Relaxed structures from a DFT study of these cases:
- a Zn vacancy near the interface of amorphous HfO2 on amorphous InGaZn4O7
- a Zn vacancy with added 2 H near the interface of amorphous HfO2 on amorphous InGaZn4O7

They can include metastable forms and reference structures, such as a clean host or a free molecule. Learned potentials proposed many of the starting structures, and made any amorphous part.

A periodic cell (Ga11H2Hf40In11O157Zn43), relaxed in r2SCAN:
264
Lattice="11 0 0 0 11 0 0 0 26.5684" pbc="T T T"
O 4.386 8.611 0.141
O 10.948 7.105 0.551
O 2.949 6.473 0.663
In 1.458 2.506 0.852
O 6.767 8.96 0.916
O 9.714 9.482 0.881
Zn 7.328 7.096 1.104
Zn 0.152 10.774 1.052
O 6.163 5.535 1.32
Zn 5.885 1.788 1.441
Zn 2.856 8.358 1.449
O 1.289 4.472 1.482
O 1.854 9.952 1.499
O 5.159 10.971 1.52
In 7.985 10.501 1.582
O 10.845 1.564 2.024
Zn 4.413 6.001 1.974
Zn 3.318 0.052 2.16
Zn 10.165 7.912 2.179
O 7.783 1.433 2.304
O 2.609 1.847 2.489
Zn 5.528 9.139 2.499
O 5.38 3.227 2.605
O 8.879 4.111 2.677
Zn 6.905 4.353 2.701
Ga 9.283 2.346 2.771
O 8.415 7.245 2.775
O 4.238 7.792 2.881
Zn 1.455 5.168 3.231
O 3.439 5.415 3.624
O 0.1 6.505 3.65
O 7.04 9.952 3.584
Zn 0.965 1.831 3.724
In 3.712 3.203 3.756
O 10.246 9.163 3.92
O 3.984 10.554 4.012
In 9.023 5.698 4.113
Zn 5.777 0.216 4.4
Zn 8.196 8.667 4.428
O 9.937 1.856 4.51
O 1.696 3.519 4.452
O 7.066 4.868 4.631
Ga 3.622 7.047 4.599
O 2.181 8.338 4.592
Zn 10.126 10.922 4.736
Ga 0.389 7.943 4.778
O 5 2.03 5.045
O 1.267 0.292 5.102
Ga 2.729 10.021 5.174
Zn 6.338 3.341 5.463
O 8.246 7.19 5.656
O 5.027 7.377 5.742
O 10.019 4.943 5.843
Zn 1.013 4.674 5.936
Zn 9.531 3.054 6.089
Zn 6.494 6.122 6.102
O 8.91 10.391 6.146
O 2.343 6.073 6.291
O 6.005 10.834 6.407
O 0.076 7.917 6.584
Ga 1.173 1.329 6.66
O 7.742 2.415 6.73
Zn 4.658 1.29 6.79
Zn 5.352 8.977 6.781
Ga 7.689 0.5 6.947
O 0.416 2.959 6.919
O 5.288 4.458 6.862
O 3.278 9.505 6.899
In 9.416 6.566 7.311
O 2.837 1.145 7.449
Zn 10.197 9.535 7.419
Zn 3.667 5.267 7.489
Zn 1.98 7.655 7.546
O 0.156 0.236 7.742
O 7.531 5.554 7.955
In 6.54 3.658 8.406
O 6.329 8.371 8.405
O 5.225 1.997 8.527
Ga 2.641 10.451 8.492
Zn 0.57 3.805 8.727
O 10.54 5.437 8.676
O 7.74 0.275 8.763
O 9.414 8.323 8.771
O 2.526 4.13 8.887
O 3.481 6.901 8.852
O 1.486 9.041 8.887
Zn 3.297 2.359 9.214
Ga 0.223 0.848 9.488
Zn 4.593 8.378 9.503
Zn 5.776 0.503 9.605
In 6.633 6.462 9.619
O 4.189 10.272 9.608
O 10.611 2.509 9.835
In 7.765 9.325 9.806
O 2.026 0.737 9.893
O 5.235 4.9 10.013
Zn 8.247 1.398 10.421
O 7.315 3.14 10.396
In 3.152 5.545 10.429
Ga 10.139 5.842 10.391
In 0.039 8.809 10.412
O 10.157 10.728 10.404
O 8.318 6.093 10.874
O 5.952 7.966 10.914
O 0.462 6.914 11.039
O 4.019 2.132 11.052
O 6.933 10.966 11.093
Zn 5.518 3.393 11.334
In 3.347 0.026 11.548
O 8.922 8.812 11.528
Zn 8.346 4.257 11.669
O 10.335 4.529 11.706
Zn 10.747 2.65 11.804
O 1.556 9.839 12.004
O 2.255 4.633 12.088
O 3.709 6.857 12.202
Zn 9.379 10.602 12.218
O 9.067 1.589 12.271
Zn 2.707 2.701 12.414
H 1.765 9.035 12.526
H 2.829 7.178 12.582
Zn 8.263 7.343 12.556
O 4.713 9.799 12.592
Ga 5.15 8.004 12.662
Zn 0.563 5.722 12.845
Zn 6.408 10.783 12.946
O 0.992 1.898 13.042
O 5.163 4.014 13.15
O 3.694 0.989 13.476
O 6.527 7.021 13.458
O 1.56 7.41 13.535
O 8.172 4.112 13.595
Zn 3.518 5.1 13.614
O 6.546 1.611 13.778
O 9.62 6.698 13.823
Zn 0.957 0.05 13.852
Ga 8.274 2.274 13.852
O 10.216 10.03 13.856
Zn 6.467 5.071 14.052
Zn 10.818 8.18 14.207
O 7.194 9.59 14.287
O 2.987 3.263 14.41
O 10.978 4.389 14.624
Zn 4.072 10.326 14.626
Hf 4.829 2.263 14.67
O 4.534 8.291 14.695
O 2.146 9.878 14.943
Hf 1.168 2.851 15.04
O 9.302 1.522 15.169
Hf 9.327 5.316 15.334
Hf 2.537 7.793 15.322
O 3.11 5.848 15.379
Hf 8.774 10.315 15.387
Hf 6.533 7.865 15.54
O 7.298 5.928 15.637
O 0.95 1.04 15.74
O 4.794 0.731 16.028
O 5.174 3.839 15.976
O 0.624 7.769 16.033
O 8.491 8.354 16.134
O 8.264 3.796 16.235
O 10.359 9.959 16.548
O 7.586 0.438 16.585
O 1.898 3.46 16.854
Hf 1.372 10.383 16.931
O 5.332 6.555 16.993
O 5.884 9.107 17.019
Hf 3.461 4.771 17.081
Hf 8.784 2.087 17.198
O 9.812 6.026 17.157
O 2.887 8.808 17.15
Hf 6.64 4.709 17.371
Hf 10.177 8.03 17.446
Hf 5.864 0.084 17.679
O 2.035 0.777 18.146
O 10.263 3.513 18.076
Hf 4.449 7.949 18.168
O 10.178 1.001 18.277
O 7.259 2.833 18.297
O 2.99 6.263 18.355
Hf 0.938 2.36 18.531
O 4.899 4.256 18.473
O 0.42 9.382 18.607
O 7.668 5.82 18.748
O 8.812 8.656 18.916
O 4.697 9.905 18.949
O 7.463 0.246 19.049
O 5.106 1.505 19.22
Hf 9.56 5.13 19.191
O 2.292 3.807 19.318
O 0.287 6.847 19.313
Hf 9.345 10.614 19.57
O 5.62 7.446 19.815
Hf 4.185 3.241 20.079
Hf 1.827 5.677 20.125
Hf 7.191 1.984 20.308
Hf 7.659 7.701 20.277
O 8.635 3.639 20.364
Hf 1.066 8.777 20.381
O 0.604 2.002 20.516
O 2.385 10.32 20.58
Hf 4.346 10.975 20.56
O 10.923 4.686 20.749
O 2.725 7.581 20.668
O 8.969 1.127 20.84
O 8.964 6.408 20.938
O 10.86 10.338 21.041
O 5.894 3.418 21.11
O 3.329 1.678 21.181
O 3.603 5.041 21.204
O 8.335 9.514 21.284
O 6.147 0.526 21.447
Hf 9.986 2.748 21.573
Hf 4.688 7.35 21.661
Hf 1.572 0.734 21.838
O 4.704 9.432 21.877
O 10.948 7.971 22.059
O 6.703 7.971 22.152
O 1.4 5.921 22.323
Hf 10.2 5.901 22.483
O 7.867 2.534 22.669
O 5.751 5.872 22.659
Hf 6.582 10.027 22.708
Hf 9.885 9.855 22.85
O 10.831 1.153 22.945
O 1.742 3.247 22.954
Hf 6.541 4.054 22.977
O 1.598 9.722 23.007
Hf 2.964 4.674 23.147
O 10.303 3.939 23.211
O 8.275 5.474 23.448
O 3.575 7.275 23.367
Hf 1.545 7.704 23.449
O 4.624 3.47 23.636
O 8.277 10.873 23.555
O 2.357 0.987 23.785
O 8.839 8.245 23.773
Hf 7.099 7.068 24.091
O 5.719 0.588 24.241
Hf 0.536 2.469 24.486
O 10.965 6.718 24.477
O 6.049 8.881 24.504
Hf 7.757 1.49 24.656
O 10.758 9.679 24.752
Hf 4.056 1.875 24.86
Zn 9.133 4.129 24.904
O 2.465 5.663 24.867
O 7.175 3.561 24.977
Hf 1.826 10.426 25.003
O 9.542 2.087 25.111
O 5.595 6.108 25.264
O 2.142 8.407 25.275
Hf 3.907 7.156 25.476
O 2.389 2.904 25.592
Hf 9.847 8.087 25.643
O 10.98 4.1 25.747
O 3.653 0.015 25.767
O 8.181 6.997 25.911
O 0.81 0.875 26.057
Hf 5.553 10.176 26.062
O 7.287 0.369 26.313
Zn 5.901 4.389 26.267
O 5.098 2.595 26.391
Hf 1.092 5.634 26.408

A periodic cell (Ga11H2Hf40In11O157Zn43), relaxed in r2SCAN:
264
Lattice="11 0 0 0 11 0 0 0 26.5684" pbc="T T T"
O 4.37 8.602 0.138
O 10.947 7.11 0.551
O 2.933 6.468 0.663
In 1.523 2.496 0.828
O 6.753 8.949 0.924
O 9.713 9.486 0.894
Zn 0.157 10.774 1.04
Zn 7.324 7.092 1.102
O 6.16 5.528 1.325
Zn 5.897 1.781 1.437
O 1.301 4.452 1.455
Zn 2.854 8.346 1.471
O 1.843 9.937 1.529
O 5.178 10.962 1.529
In 7.976 10.495 1.577
O 10.882 1.569 2
Zn 4.414 6.005 1.976
Zn 3.33 0.031 2.138
Zn 10.171 7.919 2.174
O 7.811 1.429 2.284
O 2.648 1.837 2.466
Zn 5.524 9.124 2.519
Ga 9.313 2.342 2.738
O 5.438 3.187 2.658
O 8.904 4.107 2.652
Zn 6.934 4.348 2.683
O 8.422 7.239 2.768
O 4.241 7.768 2.907
Zn 1.484 5.142 3.208
O 3.465 5.378 3.609
O 0.12 6.476 3.631
O 7.052 9.943 3.587
Zn 0.989 1.806 3.695
In 3.74 3.175 3.762
O 10.262 9.138 3.92
O 3.999 10.525 3.99
In 9.04 5.689 4.093
Zn 5.782 0.177 4.417
O 1.714 3.484 4.434
Zn 8.205 8.65 4.411
O 9.953 1.841 4.481
O 7.091 4.857 4.619
Ga 3.611 6.995 4.643
O 2.195 8.325 4.585
Zn 10.146 10.911 4.701
Ga 0.412 7.911 4.758
O 1.286 0.286 5.089
O 5.015 1.966 5.051
Ga 2.744 10.006 5.154
Zn 6.346 3.307 5.402
O 8.25 7.185 5.648
O 10.021 4.929 5.824
O 5.033 7.367 5.793
Zn 1.006 4.644 5.893
Zn 9.536 3.038 6.057
Zn 6.489 6.084 6.09
O 8.954 10.392 6.139
O 2.365 6.039 6.169
O 6.031 10.765 6.442
Ga 1.192 1.331 6.643
O 0.114 7.875 6.57
O 7.747 2.403 6.681
Zn 4.685 1.25 6.805
O 5.272 4.391 6.79
Ga 7.713 0.499 6.911
O 0.405 2.942 6.91
Zn 5.329 8.942 6.878
O 3.283 9.515 6.887
In 9.393 6.54 7.293
O 2.849 1.163 7.445
Zn 3.646 5.198 7.41
Zn 10.264 9.513 7.363
Zn 1.982 7.631 7.498
O 0.248 0.183 7.749
O 7.46 5.594 7.948
In 6.53 3.637 8.37
O 5.253 1.942 8.537
Ga 2.617 10.478 8.471
O 7.806 0.325 8.727
Zn 0.566 3.793 8.731
O 10.457 5.377 8.661
O 3.434 6.834 8.68
O 9.481 8.312 8.721
O 6.292 8.405 8.712
O 2.52 4.098 8.858
O 1.563 9.003 8.912
Zn 3.327 2.349 9.207
Ga 0.218 0.83 9.493
Zn 4.377 8.384 9.546
Zn 5.804 0.44 9.611
O 4.174 10.29 9.563
In 6.503 6.442 9.651
In 7.959 9.426 9.708
O 10.569 2.48 9.817
O 2.014 0.728 9.912
O 5.248 4.704 9.864
Zn 8.278 1.439 10.414
O 7.333 3.14 10.392
In 3.305 5.547 10.354
Ga 10.054 5.861 10.351
In 0.117 8.818 10.421
O 10.138 10.684 10.385
O 8.22 6.12 10.864
O 0.38 6.908 11.004
O 4.934 7.161 10.954
O 4.004 2.11 11.074
O 7.004 10.972 11.078
Zn 5.534 3.339 11.336
O 8.859 8.807 11.513
In 3.362 0.012 11.573
Zn 8.312 4.268 11.662
O 10.296 4.54 11.665
Zn 10.717 2.657 11.79
O 2.335 4.745 12.01
O 1.549 9.806 11.984
Zn 9.309 10.584 12.229
O 9.08 1.582 12.288
Zn 2.655 2.798 12.301
O 4.84 9.688 12.268
Zn 8.237 7.362 12.56
H 1.681 9.02 12.556
Ga 5 7.945 12.725
Zn 0.482 5.749 12.799
H 2.588 7.115 12.859
Zn 6.358 10.761 12.938
O 1.024 1.879 12.956
O 5.179 4.003 13.154
O 3.522 6.913 13.167
O 6.493 7.081 13.405
O 3.853 0.851 13.506
O 8.149 4.109 13.579
O 1.263 7.427 13.55
Zn 0.943 0.025 13.8
O 6.557 1.6 13.797
Zn 3.5 5.024 13.753
O 9.525 6.68 13.829
Ga 8.273 2.272 13.859
O 10.176 10.062 13.876
Zn 6.458 5.129 13.999
O 2.96 3.185 14.306
Zn 10.654 8.193 14.326
O 7.229 9.648 14.31
O 10.939 4.333 14.566
Hf 4.84 2.277 14.672
O 4.639 8.498 14.78
Zn 4.078 10.388 14.833
O 2.155 9.855 14.852
Hf 1.134 2.796 15
O 9.321 1.577 15.196
Hf 2.579 7.768 15.171
Hf 9.288 5.273 15.289
Hf 8.791 10.367 15.441
Hf 6.576 7.942 15.547
O 2.949 5.817 15.56
O 7.264 5.961 15.589
O 0.954 0.97 15.66
O 5.065 3.859 16.007
O 4.788 0.808 16.111
O 0.687 7.915 16.065
O 8.54 8.377 16.115
O 8.171 3.812 16.223
O 7.583 0.488 16.621
O 10.333 9.999 16.666
O 1.858 3.37 16.805
Hf 1.375 10.281 16.858
O 5.346 6.59 16.989
O 2.969 8.785 17.02
O 9.804 6.021 17.07
O 5.978 9.131 17.099
Hf 8.75 2.143 17.222
Hf 3.353 4.743 17.214
Hf 6.588 4.769 17.347
Hf 10.23 7.984 17.477
Hf 5.861 0.109 17.721
O 1.96 0.712 18.1
O 10.249 3.53 18.05
Hf 4.452 7.968 18.137
O 10.128 1.038 18.321
O 7.241 2.875 18.328
Hf 0.905 2.31 18.5
O 4.902 4.31 18.51
O 2.992 6.316 18.474
O 0.594 9.236 18.595
O 7.678 5.872 18.716
O 8.865 8.665 18.939
O 4.635 9.937 18.953
O 7.422 0.265 19.098
O 5.102 1.535 19.246
O 2.297 3.854 19.208
Hf 9.565 5.146 19.163
O 0.178 6.692 19.21
Hf 9.286 10.642 19.592
O 5.593 7.463 19.826
Hf 4.179 3.278 20.093
Hf 1.774 5.685 20.145
Hf 7.178 2.03 20.337
Hf 7.648 7.698 20.251
O 8.624 3.659 20.383
Hf 1.098 8.884 20.448
O 0.598 2.036 20.5
Hf 4.353 0.016 20.581
O 2.389 10.395 20.648
O 10.897 4.681 20.771
O 2.636 7.571 20.812
O 8.945 1.157 20.872
O 8.922 6.403 20.949
O 10.823 10.379 21.025
O 5.878 3.457 21.128
O 3.329 1.733 21.175
O 3.517 4.969 21.254
O 8.306 9.533 21.286
O 6.138 0.556 21.482
Hf 9.982 2.779 21.569
Hf 4.682 7.369 21.68
Hf 1.572 0.836 21.873
O 4.716 9.444 21.872
O 10.932 7.944 22.027
O 6.705 7.965 22.149
O 1.356 5.858 22.366
Hf 10.152 5.915 22.496
O 7.823 2.553 22.693
O 5.728 5.888 22.666
Hf 6.61 10.016 22.683
O 1.643 3.103 22.891
Hf 9.914 9.865 22.867
O 10.811 1.139 22.984
Hf 6.496 4.069 23.006
O 1.465 9.71 22.99
O 10.256 3.941 23.234
Hf 2.851 4.556 23.165
O 3.588 7.336 23.393
Hf 1.553 7.673 23.413
O 8.243 5.477 23.475
O 4.576 3.461 23.642
O 8.28 10.878 23.56
O 2.473 0.897 23.752
O 8.849 8.244 23.765
Hf 7.087 7.087 24.1
O 5.697 0.618 24.274
Hf 0.432 2.48 24.525
O 10.961 6.738 24.475
O 6.07 8.91 24.499
Hf 7.725 1.486 24.648
O 2.443 5.664 24.844
O 10.72 9.727 24.799
Hf 4.058 1.847 24.873
Zn 9.07 4.16 24.928
O 7.127 3.555 25.002
Hf 1.811 10.416 24.98
O 9.492 2.099 25.168
O 5.589 6.119 25.273
O 2.118 8.41 25.252
O 2.335 2.935 25.501
Hf 3.888 7.148 25.474
Hf 9.847 8.098 25.643
O 10.919 4.137 25.747
O 3.626 0.018 25.825
O 8.177 7.011 25.912
O 0.818 0.888 26.042
Hf 5.537 10.172 26.074
O 7.266 0.369 26.316
Zn 5.861 4.391 26.281
O 5.022 2.619 26.441
Hf 1.076 5.638 26.399

A periodic cell (Ga11H2Hf40In11O157Zn43), relaxed in r2SCAN:
264
Lattice="11 0 0 0 11 0 0 0 26.5684" pbc="T T T"
O 4.384 8.608 0.14
O 10.951 7.104 0.553
O 2.947 6.465 0.658
In 1.452 2.505 0.847
O 6.764 8.953 0.908
O 9.706 9.479 0.88
Zn 0.142 10.772 1.043
Zn 7.321 7.088 1.094
O 6.155 5.532 1.317
Zn 5.874 1.78 1.44
Zn 2.842 8.352 1.436
O 1.286 4.469 1.479
O 1.847 9.95 1.483
O 5.151 10.963 1.524
In 7.976 10.495 1.583
O 10.832 1.56 2.019
Zn 4.402 5.99 1.97
Zn 3.309 0.043 2.16
Zn 10.152 7.905 2.173
O 7.769 1.423 2.313
O 2.597 1.839 2.484
Zn 5.515 9.122 2.482
O 5.359 3.23 2.586
O 8.866 4.105 2.659
Zn 6.891 4.344 2.693
Ga 9.271 2.343 2.763
O 8.402 7.236 2.767
O 4.217 7.785 2.87
Zn 1.44 5.155 3.232
O 3.423 5.404 3.616
O 0.082 6.487 3.648
O 7.016 9.936 3.576
Zn 0.954 1.819 3.716
In 3.7 3.195 3.75
O 10.226 9.146 3.913
O 3.96 10.553 4.023
In 9.012 5.685 4.101
Zn 5.764 0.202 4.394
Zn 8.17 8.648 4.413
O 9.92 1.855 4.504
O 1.684 3.504 4.452
O 7.058 4.855 4.623
Ga 3.603 7.036 4.585
O 2.159 8.324 4.585
Zn 10.095 10.918 4.695
Ga 0.369 7.926 4.773
O 5.002 2.021 5.021
O 1.223 0.263 5.082
Ga 2.699 10.009 5.172
Zn 6.327 3.334 5.459
O 8.233 7.173 5.642
O 5.017 7.374 5.707
O 10.008 4.923 5.836
Zn 1.006 4.652 5.939
Zn 9.513 3.038 6.092
Zn 6.469 6.114 6.086
O 8.854 10.396 6.093
O 2.328 6.056 6.29
O 5.984 10.834 6.419
Ga 1.133 1.298 6.642
O 0.046 7.902 6.58
O 7.722 2.408 6.739
Zn 5.321 8.973 6.744
Zn 4.626 1.288 6.759
O 5.258 4.456 6.841
O 0.397 2.936 6.926
O 3.249 9.464 6.893
Ga 7.667 0.499 6.956
In 9.395 6.521 7.289
Zn 10.12 9.523 7.324
O 2.811 1.099 7.375
Zn 3.638 5.247 7.524
Zn 1.988 7.654 7.522
O 0.089 0.206 7.718
O 7.519 5.539 7.934
In 6.499 3.659 8.393
O 6.281 8.341 8.352
O 5.185 1.995 8.501
Ga 2.638 10.437 8.485
Zn 0.561 3.778 8.736
O 10.522 5.419 8.681
O 9.318 8.34 8.704
O 7.793 0.258 8.778
O 3.456 6.884 8.845
O 2.504 4.14 8.921
O 1.481 9.016 8.889
Zn 3.267 2.369 9.218
Ga 0.234 0.825 9.448
Zn 4.559 8.353 9.471
Zn 5.744 0.537 9.59
In 6.614 6.437 9.598
O 4.194 10.256 9.592
O 2.054 0.774 9.813
O 10.565 2.458 9.818
In 7.613 9.305 9.801
O 5.225 4.876 9.955
In 10.866 8.646 10.206
Zn 8.188 1.418 10.435
O 7.284 3.145 10.386
Ga 10.117 5.752 10.411
In 3.142 5.594 10.495
O 10.495 10.656 10.6
O 8.297 6.072 10.867
O 5.983 7.992 10.862
O 4.021 2.136 11.056
O 0.399 6.882 11.063
O 6.866 10.99 11.083
Zn 5.496 3.425 11.334
O 8.863 8.827 11.456
H 1.016 10.485 11.544
In 3.462 0.053 11.559
Zn 8.285 4.244 11.69
O 10.276 4.443 11.704
Zn 10.745 2.573 11.787
O 2.174 4.594 12.085
O 3.793 6.718 12.203
O 1.676 10.117 12.16
Zn 9.362 10.568 12.207
O 9.045 1.546 12.256
Zn 2.711 2.71 12.441
Zn 8.246 7.348 12.527
Ga 5.101 7.927 12.599
O 4.742 9.751 12.615
H 1.873 7.618 12.733
Zn 0.496 5.544 12.899
Zn 6.413 10.763 12.964
O 0.984 1.939 13.079
O 5.17 3.999 13.156
O 3.751 1.001 13.498
Zn 3.512 5.217 13.536
O 6.526 7.044 13.454
O 8.162 4.101 13.612
O 1.457 7.328 13.559
O 6.565 1.591 13.793
O 9.587 6.687 13.801
O 10.214 10.034 13.849
Zn 1.007 0.041 13.881
Ga 8.283 2.262 13.853
Zn 6.451 5.09 14.05
Zn 10.748 8.191 14.216
O 7.223 9.594 14.301
O 3.008 3.295 14.426
O 10.985 4.416 14.627
Zn 4.094 10.328 14.628
Hf 4.853 2.285 14.673
O 4.535 8.304 14.762
Hf 1.192 2.873 15.046
O 2.174 9.871 15.01
O 9.321 1.533 15.174
Hf 9.314 5.335 15.348
O 3.102 5.871 15.373
Hf 2.572 7.824 15.4
Hf 8.797 10.326 15.397
Hf 6.54 7.884 15.528
O 7.298 5.942 15.637
O 0.983 1.059 15.752
O 4.816 0.747 16.046
O 5.202 3.865 15.979
O 0.614 7.726 15.986
O 8.521 8.357 16.132
O 8.276 3.81 16.249
O 10.398 9.955 16.537
O 7.608 0.442 16.596
O 1.908 3.484 16.874
Hf 3.486 4.786 17.05
O 5.335 6.546 17.005
O 5.909 9.1 17.04
Hf 1.387 10.417 16.958
Hf 8.799 2.096 17.205
O 9.811 6.03 17.172
O 2.871 8.774 17.204
Hf 6.646 4.714 17.383
Hf 10.203 8.032 17.444
Hf 5.878 0.085 17.683
O 10.269 3.515 18.088
O 2.064 0.802 18.17
Hf 4.476 7.937 18.191
O 10.196 0.996 18.271
O 7.272 2.835 18.304
O 3.006 6.248 18.361
Hf 0.952 2.379 18.543
O 4.904 4.25 18.473
O 0.432 9.389 18.61
O 7.672 5.83 18.763
O 8.831 8.657 18.914
O 4.7 9.907 18.949
O 7.475 0.244 19.056
O 5.122 1.504 19.229
Hf 9.562 5.133 19.201
O 0.305 6.856 19.314
O 2.29 3.798 19.359
Hf 9.358 10.615 19.571
O 5.635 7.441 19.825
Hf 4.194 3.24 20.079
Hf 1.842 5.677 20.126
Hf 7.197 1.981 20.313
Hf 7.674 7.705 20.277
O 8.639 3.643 20.374
Hf 1.077 8.773 20.384
O 0.605 1.999 20.523
O 2.394 10.317 20.585
Hf 4.354 10.974 20.564
O 2.741 7.582 20.668
O 8.979 1.128 20.84
O 10.928 4.691 20.754
O 8.977 6.414 20.942
O 10.87 10.335 21.044
O 5.901 3.417 21.114
O 3.338 1.675 21.188
O 3.619 5.05 21.21
O 8.347 9.514 21.285
O 6.157 0.523 21.451
Hf 9.992 2.748 21.577
Hf 4.696 7.346 21.669
Hf 1.579 0.734 21.839
O 4.714 9.429 21.878
O 10.957 7.969 22.063
O 6.714 7.968 22.154
O 1.411 5.92 22.324
Hf 10.21 5.899 22.486
O 7.873 2.529 22.673
O 5.761 5.872 22.67
Hf 6.589 10.024 22.71
O 10.834 1.147 22.948
O 1.747 3.241 22.95
Hf 9.893 9.855 22.852
Hf 6.549 4.051 22.979
O 1.605 9.718 23.013
Hf 2.968 4.668 23.146
O 10.312 3.935 23.216
O 8.284 5.47 23.448
O 3.583 7.282 23.373
Hf 1.553 7.701 23.454
O 4.631 3.467 23.637
O 8.283 10.869 23.56
O 2.356 0.984 23.79
O 8.847 8.241 23.774
Hf 7.107 7.063 24.091
O 5.722 0.581 24.239
Hf 0.541 2.464 24.484
O 10.972 6.713 24.481
O 6.054 8.876 24.505
Hf 7.761 1.487 24.658
O 10.761 9.678 24.757
Hf 4.057 1.871 24.856
Zn 9.138 4.125 24.907
O 2.468 5.661 24.862
O 7.18 3.559 24.979
Hf 1.828 10.421 25.008
O 9.545 2.082 25.113
O 5.601 6.106 25.268
O 2.141 8.401 25.282
Hf 3.913 7.151 25.476
O 2.393 2.903 25.59
Hf 9.85 8.085 25.643
O 10.984 4.093 25.75
O 3.656 0.013 25.766
O 8.187 6.99 25.91
O 0.811 0.875 26.057
Hf 5.553 10.173 26.058
O 7.284 0.369 26.316
Zn 5.9 4.383 26.265
O 5.102 2.587 26.385
Hf 1.093 5.633 26.404
